Relaxed surfaces of PdCl2S6 (P21/c)

Miller indices refer to the conventional cell with roughly a = 7.1 Å, b = 6.3 Å, c = 13.5 Å, beta = 125.1°. A slab's termination, or an adsorbate's site, needn't be the most stable one. Unless it was free, the lattice is the bulk crystal's, which may come from another functional.

A (101) slab (12 Cl, 6 Pd and 36 S atoms), relaxed in r2SCAN+rVV10 with the first 25 atoms held:
54
Lattice="6.2417 0 0 0 18.6647 0 0 0 29.1327" pbc="T T F"
S 0.709 7.934 12.117
S 2.778 7.512 12.196
S 5.898 10.943 12.239
S 3.83 10.521 12.318
S 5.866 2.633 13.028
Cl 2.029 13.096 13.06
Pd 0 6.082 13.276
S 0.376 9.531 13.524
Cl 4.213 17.732 13.492
S 2.412 1.642 14.234
S 0.343 1.22 14.313
S 5.533 4.23 14.435
S 3.464 4.652 14.356
S 3.497 15.006 15.146
Cl 1.092 6.805 15.177
Pd 3.121 18.455 15.393
S 2.745 3.239 15.641
Cl 5.15 11.441 15.609
S 2.778 13.593 16.431
S 0.709 14.016 16.352
S 5.898 17.025 16.473
S 3.83 16.603 16.552
Cl 2.029 0.513 17.295
S 5.866 8.714 17.263
Pd 0 12.163 17.511
Cl 5.108 18.019 7.228
S 5.89 15.228 8.762
Pd 6.206 18.589 9.115
Cl 4.179 11.652 9.257
S 0.379 13.835 10.029
S 2.444 14.22 9.988
S 5.528 16.822 10.145
S 3.461 17.228 10.084
Cl 1.159 0.729 10.864
S 3.524 8.921 10.957
Pd 3.118 12.369 11.161
Cl 5.208 5.35 11.362
S 2.8 15.809 11.365
Cl 4.223 5.185 17.735
S 0.402 15.614 17.714
S 2.425 7.755 18.487
S 0.378 7.335 18.55
S 5.559 10.302 18.653
S 3.509 10.757 18.661
S 3.412 2.466 19.44
Cl 1.04 12.894 19.422
Pd 3.134 5.902 19.638
S 2.773 9.322 19.882
S 0.653 1.225 20.732
S 2.696 1.076 20.761
S 3.76 4.035 20.802
S 5.837 4.34 20.882
Cl 2.073 6.629 21.541
S 0.171 2.766 22.038

A (100) slab (12 Cl, 6 Pd and 36 S atoms), relaxed in r2SCAN+rVV10 with the first 22 atoms held:
54
Lattice="6.2417 0 0 0 13.2764 0 0 0 30.2517" pbc="T T F"
Cl 1.092 0.079 11.205
Cl 2.029 6.717 11.205
Cl 5.15 4.335 13.093
Cl 4.213 10.973 13.093
S 5.866 1.223 13.791
S 3.497 7.862 13.791
S 2.778 6.113 14.558
S 0.709 6.538 14.618
S 0.343 12.751 14.558
S 2.412 13.177 14.618
Pd 0 4.413 15.126
Pd 3.121 11.052 15.126
S 5.533 2.288 15.633
S 3.83 8.927 15.633
S 3.464 2.714 15.693
S 5.898 9.352 15.693
S 2.745 0.965 16.461
S 0.376 7.603 16.461
Cl 1.092 4.492 17.158
Cl 2.029 11.13 17.158
Cl 4.213 2.11 19.047
Cl 5.15 8.748 19.047
Cl 4.156 6.568 7.124
Cl 5.206 13.206 7.124
S 3.464 3.468 7.829
S 5.899 10.106 7.829
S 2.735 1.717 8.531
S 0.386 8.355 8.531
S 0.68 2.126 8.659
S 2.441 8.764 8.659
Pd 0.007 0 9.168
Pd 3.113 6.638 9.168
S 3.81 4.51 9.65
S 5.861 4.918 9.71
S 5.552 11.148 9.65
S 3.502 11.557 9.71
S 0.358 3.191 10.472
S 2.763 9.829 10.472
S 5.883 5.636 19.779
S 3.479 12.274 19.779
S 0.381 3.908 20.542
S 2.74 10.547 20.542
S 2.432 4.317 20.601
S 0.689 10.955 20.601
Pd 3.128 2.188 21.084
Pd 6.234 8.827 21.084
S 3.8 0.062 21.593
S 5.562 6.701 21.593
S 5.856 0.471 21.721
S 3.507 7.11 21.721
S 2.778 5.359 22.423
S 0.343 11.997 22.423
Cl 2.085 2.259 23.128
Cl 1.035 8.897 23.128
